Relaxed structures: R-3m CdCl2(0001) on I4/m Ga2Te5(100)

4 cells of CdCl2(0001) on 1 of Ga2Te5(100), with [10-10] along [001]; the film is strained by +4.4% and +3.2% in the plane and −3.7% along its normal. The learned potential PET-MAD placed the film on the substrate, for up to three pairs of terminations. DFT then relaxed up to 6 Å on each side of the interface, with the rest of the substrate held and the rest of the film rigid, and the same atoms of each slab alone.

The interface (16 Cd, 32 Cl, 12 Ga and 30 Te atoms), relaxed in r2SCAN+rVV10:
90
Lattice="6.8613 0 0 0 8.0161 0 0 0 60.48" pbc="T T F"
Te 6.859 6.47 7.502
Te 3.429 1.285 7.583
Ga 1.668 7.83 8.908
Ga 5.191 7.83 8.91
Te 3.432 3.82 9.186
Te 6.86 1.382 10.295
Te 3.429 6.614 10.507
Te 0 5.334 11.457
Te 3.429 2.45 11.598
Te 0 0 12.945
Ga 1.715 4.008 12.945
Ga 5.146 4.008 12.945
Te 3.431 5.493 14.309
Te 0 2.644 14.43
Te 3.431 1.364 15.468
Te 0 6.531 15.59
Ga 1.715 0 16.953
Ga 5.146 0 16.953
Te 3.431 4.008 16.953
Te 0 1.485 18.317
Te 3.431 6.652 18.438
Te 0 5.372 19.476
Te 3.431 2.523 19.598
Te 0 0 20.961
Ga 1.715 4.008 20.961
Ga 5.146 4.008 20.961
Te 3.431 5.493 22.325
Te 0 2.644 22.446
Te 3.431 1.364 23.484
Te 0 6.531 23.606
Ga 1.715 0 24.969
Ga 5.146 0 24.969
Te 3.431 4.008 24.969
Te 0.001 1.537 26.34
Te 3.43 6.685 26.461
Te 6.859 5.407 27.389
Te 3.43 2.599 27.613
Te 0 0.171 28.748
Ga 1.759 4.175 28.978
Ga 5.096 4.182 28.981
Te 6.857 2.714 30.325
Te 3.421 5.583 30.349
Cl 1.324 0.912 33.429
Cl 1.273 4.952 33.444
Cl 4.728 2.941 33.451
Cl 4.776 6.994 33.455
Cd 5.891 0.946 34.824
Cd 2.453 2.938 34.776
Cd 5.88 4.958 34.807
Cd 2.46 6.955 34.793
Cl 0.18 2.937 36.147
Cl 3.593 4.957 36.14
Cl 3.587 0.947 36.164
Cl 0.181 6.953 36.17
Cl 5.912 0.937 39.025
Cl 2.482 2.941 39.025
Cl 5.912 4.945 39.025
Cl 2.482 6.949 39.025
Cd 3.626 0.938 40.391
Cd 0.196 2.941 40.391
Cd 3.626 4.946 40.391
Cd 0.196 6.95 40.391
Cl 1.34 0.938 41.756
Cl 4.771 2.942 41.756
Cl 1.34 4.947 41.756
Cl 4.771 6.95 41.756
Cl 3.625 0.937 44.602
Cl 0.195 2.941 44.602
Cl 3.625 4.945 44.602
Cl 0.195 6.949 44.602
Cd 1.339 0.938 45.968
Cd 4.77 2.941 45.968
Cd 1.339 4.946 45.968
Cd 4.77 6.95 45.968
Cl 5.914 0.938 47.333
Cl 2.484 2.942 47.333
Cl 5.914 4.947 47.333
Cl 2.484 6.95 47.333
Cl 1.36 0.939 50.244
Cl 4.791 2.943 50.244
Cl 1.36 4.947 50.244
Cl 4.791 6.952 50.244
Cd 5.938 0.941 51.605
Cd 2.507 2.945 51.605
Cd 5.938 4.949 51.605
Cd 2.507 6.953 51.605
Cl 3.652 0.941 52.975
Cl 0.221 2.945 52.975
Cl 3.652 4.949 52.975
Cl 0.221 6.953 52.975

The strained slab of R-3m CdCl2(0001) alone (16 Cd and 32 Cl atoms), relaxed in r2SCAN+rVV10:
48
Lattice="6.8613 0 0 0 8.0161 0 0 0 33.6" pbc="T T F"
Cl 1.309 0.926 7.006
Cl 4.739 2.93 7.006
Cl 1.309 4.934 7.006
Cl 4.739 6.939 7.006
Cd 5.888 0.927 8.375
Cd 2.457 2.932 8.375
Cd 5.888 4.936 8.375
Cd 2.457 6.94 8.375
Cl 3.603 0.928 9.736
Cl 0.173 2.932 9.736
Cl 3.603 4.936 9.736
Cl 0.173 6.94 9.736
Cl 5.913 0.927 12.645
Cl 2.483 2.931 12.645
Cl 5.913 4.935 12.645
Cl 2.483 6.939 12.645
Cd 3.627 0.928 14.011
Cd 0.196 2.932 14.011
Cd 3.627 4.936 14.011
Cd 0.196 6.94 14.011
Cl 1.341 0.929 15.376
Cl 4.771 2.933 15.376
Cl 1.341 4.937 15.376
Cl 4.771 6.941 15.376
Cl 3.626 0.927 18.222
Cl 0.195 2.931 18.222
Cl 3.626 4.935 18.222
Cl 0.195 6.939 18.222
Cd 1.34 0.928 19.588
Cd 4.771 2.932 19.588
Cd 1.34 4.936 19.588
Cd 4.771 6.94 19.588
Cl 5.915 0.929 20.953
Cl 2.484 2.933 20.953
Cl 5.915 4.937 20.953
Cl 2.484 6.941 20.953
Cl 1.361 0.93 23.863
Cl 4.792 2.934 23.863
Cl 1.361 4.938 23.863
Cl 4.792 6.942 23.863
Cd 5.938 0.931 25.225
Cd 2.508 2.935 25.225
Cd 5.938 4.939 25.225
Cd 2.508 6.943 25.225
Cl 3.653 0.931 26.594
Cl 0.222 2.935 26.594
Cl 3.653 4.939 26.594
Cl 0.222 6.943 26.594
